Relaxed structures from a DFT study of AlN (P63mc); wurtzite structure, under a constant hydrostatic pressure of 4 GPa, in tension along [0001]

They can include metastable forms, forms that only their symmetry keeps from distorting, and reference structures, such as a clean host or a free molecule. Many lattices were held, and may come from another functional.

The crystal (AlN), relaxed in r2SCAN with its tensile strain held at 1% and its other strains free, under a hydrostatic pressure of 4 GPa:
{"group": "P6_3mc", "cell": {"a": 3.081, "c": 4.991}, "sites": [["Al", "2b", "1/3", "2/3", 0.9986], ["N", "2b", "1/3", "2/3", 0.3784]]}

The crystal (AlN), relaxed in r2SCAN with its tensile strain held at 2.5% and its other strains free, under a hydrostatic pressure of 4 GPa:
{"group": "P6_3mc", "cell": {"a": 3.073, "c": 5.065}, "sites": [["Al", "2b", "1/3", "2/3", 0.0001], ["N", "2b", "1/3", "2/3", 0.3769]]}

The crystal (AlN), relaxed in r2SCAN with its tensile strain held at 5% and its other strains free, under a hydrostatic pressure of 4 GPa:
{"group": "P6_3mc", "cell": {"a": 3.061, "c": 5.189}, "sites": [["Al", "2b", "1/3", "2/3", 0.0018], ["N", "2b", "1/3", "2/3", 0.3752]]}

The crystal (AlN), relaxed in r2SCAN with its tensile strain held at 7.5% and its other strains free, under a hydrostatic pressure of 4 GPa:
{"group": "P6_3mc", "cell": {"a": 3.053, "c": 5.312}, "sites": [["Al", "2b", "1/3", "2/3", 0.0029], ["N", "2b", "1/3", "2/3", 0.3741]]}

The crystal (AlN), relaxed in r2SCAN with its tensile strain held at 10% and its other strains free, under a hydrostatic pressure of 4 GPa:
{"group": "P6_3mc", "cell": {"a": 3.046, "c": 5.436}, "sites": [["Al", "2b", "1/3", "2/3", 0.0033], ["N", "2b", "1/3", "2/3", 0.3737]]}

The crystal (AlN), relaxed in r2SCAN with its tensile strain held at 12.5% and its other strains free, under a hydrostatic pressure of 4 GPa:
{"group": "P6_3mc", "cell": {"a": 3.042, "c": 5.559}, "sites": [["Al", "2b", "1/3", "2/3", 0.0025], ["N", "2b", "1/3", "2/3", 0.3745]]}

The crystal (AlN), relaxed in r2SCAN with its tensile strain held at 15% and its other strains free, under a hydrostatic pressure of 4 GPa:
{"group": "P6_3mc", "cell": {"a": 3.04, "c": 5.683}, "sites": [["Al", "2b", "1/3", "2/3", 0.0007], ["N", "2b", "1/3", "2/3", 0.3763]]}

The crystal (AlN), relaxed in r2SCAN with its tensile strain held at 20% and its other strains free, under a hydrostatic pressure of 4 GPa:
{"group": "P6_3mc", "cell": {"a": 3.047, "c": 5.93}, "sites": [["Al", "2b", "1/3", "2/3", 0.9919], ["N", "2b", "1/3", "2/3", 0.3851]]}

The crystal (AlN), relaxed in r2SCAN with its tensile strain held at 18.75% and its other strains free, under a hydrostatic pressure of 4 GPa:
{"group": "P6_3mc", "cell": {"a": 3.044, "c": 5.868}, "sites": [["Al", "2b", "1/3", "2/3", 0.9947], ["N", "2b", "1/3", "2/3", 0.3823]]}

The crystal (AlN), relaxed in r2SCAN with its tensile strain held at 17.5% and its other strains free, under a hydrostatic pressure of 4 GPa:
{"group": "P6_3mc", "cell": {"a": 3.042, "c": 5.807}, "sites": [["Al", "2b", "1/3", "2/3", 0.997], ["N", "2b", "1/3", "2/3", 0.38]]}

The crystal (AlN), relaxed in PBEsol with its tensile strain held at 1% and its other strains free, under a hydrostatic pressure of 4 GPa:
{"group": "P6_3mc", "cell": {"a": 3.089, "c": 4.998}, "sites": [["Al", "2b", "1/3", "2/3", 0.9985], ["N", "2b", "1/3", "2/3", 0.3785]]}

The crystal (AlN), relaxed in PBEsol with its tensile strain held at 2.5% and its other strains free, under a hydrostatic pressure of 4 GPa:
{"group": "P6_3mc", "cell": {"a": 3.08, "c": 5.072}, "sites": [["Al", "2b", "1/3", "2/3", 0.0001], ["N", "2b", "1/3", "2/3", 0.3769]]}

The crystal (AlN), relaxed in PBEsol with its tensile strain held at 5% and its other strains free, under a hydrostatic pressure of 4 GPa:
{"group": "P6_3mc", "cell": {"a": 3.068, "c": 5.196}, "sites": [["Al", "2b", "1/3", "2/3", 0.0021], ["N", "2b", "1/3", "2/3", 0.3749]]}

The crystal (AlN), relaxed in PBEsol with its tensile strain held at 7.5% and its other strains free, under a hydrostatic pressure of 4 GPa:
{"group": "P6_3mc", "cell": {"a": 3.058, "c": 5.319}, "sites": [["Al", "2b", "1/3", "2/3", 0.0033], ["N", "2b", "1/3", "2/3", 0.3737]]}

The crystal (AlN), relaxed in PBEsol with its tensile strain held at 10% and its other strains free, under a hydrostatic pressure of 4 GPa:
{"group": "P6_3mc", "cell": {"a": 3.05, "c": 5.443}, "sites": [["Al", "2b", "1/3", "2/3", 0.004], ["N", "2b", "1/3", "2/3", 0.373]]}

The crystal (AlN), relaxed in PBEsol with its tensile strain held at 12.5% and its other strains free, under a hydrostatic pressure of 4 GPa:
{"group": "P6_3mc", "cell": {"a": 3.045, "c": 5.567}, "sites": [["Al", "2b", "1/3", "2/3", 0.0036], ["N", "2b", "1/3", "2/3", 0.3734]]}

The crystal (AlN), relaxed in PBEsol with its tensile strain held at 15% and its other strains free, under a hydrostatic pressure of 4 GPa:
{"group": "P6_3mc", "cell": {"a": 3.043, "c": 5.69}, "sites": [["Al", "2b", "1/3", "2/3", 0.0021], ["N", "2b", "1/3", "2/3", 0.3749]]}

The crystal (AlN), relaxed in PBEsol with its tensile strain held at 20% and its other strains free, under a hydrostatic pressure of 4 GPa:
{"group": "P6_3mc", "cell": {"a": 3.048, "c": 5.938}, "sites": [["Al", "2b", "1/3", "2/3", 0.9947], ["N", "2b", "1/3", "2/3", 0.3823]]}

The crystal (AlN), relaxed in PBEsol with its tensile strain held at 17.5% and its other strains free, under a hydrostatic pressure of 4 GPa:
{"group": "P6_3mc", "cell": {"a": 3.044, "c": 5.814}, "sites": [["Al", "2b", "1/3", "2/3", 0.999], ["N", "2b", "1/3", "2/3", 0.378]]}

The crystal (AlN), relaxed in RPBE with its tensile strain held at 1% and its other strains free, under a hydrostatic pressure of 4 GPa:
{"group": "P6_3mc", "cell": {"a": 3.119, "c": 5.056}, "sites": [["Al", "2b", "1/3", "2/3", 0.9987], ["N", "2b", "1/3", "2/3", 0.3783]]}

The crystal (AlN), relaxed in RPBE with its tensile strain held at 2.5% and its other strains free, under a hydrostatic pressure of 4 GPa:
{"group": "P6_3mc", "cell": {"a": 3.111, "c": 5.131}, "sites": [["Al", "2b", "1/3", "2/3", 0.0001], ["N", "2b", "1/3", "2/3", 0.3769]]}

The crystal (AlN), relaxed in RPBE with its tensile strain held at 5% and its other strains free, under a hydrostatic pressure of 4 GPa:
{"group": "P6_3mc", "cell": {"a": 3.099, "c": 5.256}, "sites": [["Al", "2b", "1/3", "2/3", 0.0018], ["N", "2b", "1/3", "2/3", 0.3752]]}

The crystal (AlN), relaxed in RPBE with its tensile strain held at 7.5% and its other strains free, under a hydrostatic pressure of 4 GPa:
{"group": "P6_3mc", "cell": {"a": 3.091, "c": 5.381}, "sites": [["Al", "2b", "1/3", "2/3", 0.0027], ["N", "2b", "1/3", "2/3", 0.3743]]}

The crystal (AlN), relaxed in RPBE with its tensile strain held at 10% and its other strains free, under a hydrostatic pressure of 4 GPa:
{"group": "P6_3mc", "cell": {"a": 3.084, "c": 5.506}, "sites": [["Al", "2b", "1/3", "2/3", 0.0029], ["N", "2b", "1/3", "2/3", 0.3741]]}

The crystal (AlN), relaxed in RPBE with its tensile strain held at 12.5% and its other strains free, under a hydrostatic pressure of 4 GPa:
{"group": "P6_3mc", "cell": {"a": 3.08, "c": 5.632}, "sites": [["Al", "2b", "1/3", "2/3", 0.0019], ["N", "2b", "1/3", "2/3", 0.3751]]}

The crystal (AlN), relaxed in RPBE with its tensile strain held at 15% and its other strains free, under a hydrostatic pressure of 4 GPa:
{"group": "P6_3mc", "cell": {"a": 3.079, "c": 5.757}, "sites": [["Al", "2b", "1/3", "2/3", 0.9997], ["N", "2b", "1/3", "2/3", 0.3773]]}

The crystal (AlN), relaxed in RPBE with its tensile strain held at 17.5% and its other strains free, under a hydrostatic pressure of 4 GPa:
{"group": "P6_3mc", "cell": {"a": 3.081, "c": 5.882}, "sites": [["Al", "2b", "1/3", "2/3", 0.9958], ["N", "2b", "1/3", "2/3", 0.3812]]}

The crystal (AlN), relaxed in RPBE with its tensile strain held at 20% and its other strains free, under a hydrostatic pressure of 4 GPa:
{"group": "P6_3mc", "cell": {"a": 3.088, "c": 6.007}, "sites": [["Al", "2b", "1/3", "2/3", 0.9896], ["N", "2b", "1/3", "2/3", 0.3874]]}

The crystal (AlN), relaxed in RPBE with its tensile strain held at 16.25% and its other strains free, under a hydrostatic pressure of 4 GPa:
{"group": "P6_3mc", "cell": {"a": 3.08, "c": 5.819}, "sites": [["Al", "2b", "1/3", "2/3", 0.9977], ["N", "2b", "1/3", "2/3", 0.3793]]}
